Relaxed structures: Ba4La4Sb3As

In Ba4La4Sb3As, every Ba atom was replaced by Ca, Sc, Sr or Eu. Each began in the structure of Ba4La4Sb3As, and the atoms and the lattice relaxed within its symmetry.

Ba4La4Sb3As (Amm2), relaxed in PBEsol:
{"group": "Amm2", "cell": {"a": 6.856, "b": 6.845, "c": 18.087}, "sites": [["As", "2a", 0, 0, 0.6213], ["Ba", "2a", 0, 0, 0.1778], ["Ba", "2a", 0, 0, 0.8141], ["Ba", "2b", 0.5, 0, 0.3217], ["Ba", "2b", 0.5, 0, 0.6782], ["La", "8f", 0.2413, 0.2449, 0.5028], ["Sb", "2a", 0, 0, 0.3725], ["Sb", "2b", 0.5, 0, 0.1266], ["Sb", "2b", 0.5, 0, 0.8763]]}

Ca4La4Sb3As (Amm2), relaxed in r2SCAN:
{"group": "Amm2", "cell": {"a": 6.551, "b": 6.542, "c": 17.399}, "sites": [["As", "2a", 0, 0, 0.6415], ["Ca", "2a", 0, 0, 0.1748], ["Ca", "2a", 0, 0, 0.8163], ["Ca", "2b", 0.5, 0, 0.3222], ["Ca", "2b", 0.5, 0, 0.6788], ["La", "8f", 0.2328, 0.2324, 0.5024], ["Sb", "2a", 0, 0, 0.3546], ["Sb", "2b", 0.5, 0, 0.1383], ["Sb", "2b", 0.5, 0, 0.8641]]}

Sc4La4Sb3As (Amm2), relaxed in r2SCAN:
{"group": "Amm2", "cell": {"a": 6.148, "b": 6.15, "c": 16.801}, "sites": [["As", "2a", 0, 0, 0.349], ["La", "8f", 0.2452, 0.2451, 0.4975], ["Sb", "2a", 0, 0, 0.6531], ["Sb", "2b", 0.5, 0, 0.1508], ["Sb", "2b", 0.5, 0, 0.8473], ["Sc", "2a", 0, 0, 0.1865], ["Sc", "2a", 0, 0, 0.824], ["Sc", "2b", 0.5, 0, 0.3227], ["Sc", "2b", 0.5, 0, 0.6765]]}

Sr4La4Sb3As (Amm2), relaxed in r2SCAN:
{"group": "Amm2", "cell": {"a": 6.734, "b": 6.731, "c": 18.005}, "sites": [["As", "2a", 0, 0, 0.6363], ["La", "8f", 0.2279, 0.2271, 0.5022], ["Sb", "2a", 0, 0, 0.3596], ["Sb", "2b", 0.5, 0, 0.1314], ["Sb", "2b", 0.5, 0, 0.8709], ["Sr", "2a", 0, 0, 0.1735], ["Sr", "2a", 0, 0, 0.8192], ["Sr", "2b", 0.5, 0, 0.3228], ["Sr", "2b", 0.5, 0, 0.6775]]}

Eu4La4Sb3As (Amm2), spin-polarized, relaxed in r2SCAN:
{"group": "Amm2", "cell": {"a": 6.655, "b": 6.648, "c": 17.662}, "sites": [["As", "2a", 0, 0, 0.636], ["Eu", "2a", 0, 0, 0.1752], ["Eu", "2a", 0, 0, 0.8159], ["Eu", "2b", 0.5, 0, 0.3226], ["Eu", "2b", 0.5, 0, 0.6784], ["La", "8f", 0.2376, 0.2382, 0.5025], ["Sb", "2a", 0, 0, 0.3592], ["Sb", "2b", 0.5, 0, 0.1361], ["Sb", "2b", 0.5, 0, 0.8664]]}

Ca4La4Sb3As (Amm2), held on the lattice of Ba4La4Sb3As, relaxed in PBEsol:
{"group": "Amm2", "cell": {"a": 6.856, "b": 6.845, "c": 18.087}, "sites": [["As", "2a", 0, 0, 0.6299], ["Ca", "2a", 0, 0, 0.1751], ["Ca", "2a", 0, 0, 0.8193], ["Ca", "2b", 0.5, 0, 0.3244], ["Ca", "2b", 0.5, 0, 0.6762], ["La", "8f", 0.2417, 0.2427, 0.5025], ["Sb", "2a", 0, 0, 0.3626], ["Sb", "2b", 0.5, 0, 0.1371], ["Sb", "2b", 0.5, 0, 0.8654]]}

Ca4La4Sb3As (Amm2), held on the lattice of Ba4La4Sb3As, relaxed in r2SCAN:
{"group": "Amm2", "cell": {"a": 7.009, "b": 7.015, "c": 18.278}, "sites": [["As", "2a", 0, 0, 0.3703], ["Ca", "2a", 0, 0, 0.1802], ["Ca", "2a", 0, 0, 0.825], ["Ca", "2b", 0.5, 0, 0.3238], ["Ca", "2b", 0.5, 0, 0.6755], ["La", "8f", 0.2423, 0.2432, 0.4973], ["Sb", "2a", 0, 0, 0.638], ["Sb", "2b", 0.5, 0, 0.1361], ["Sb", "2b", 0.5, 0, 0.8619]]}
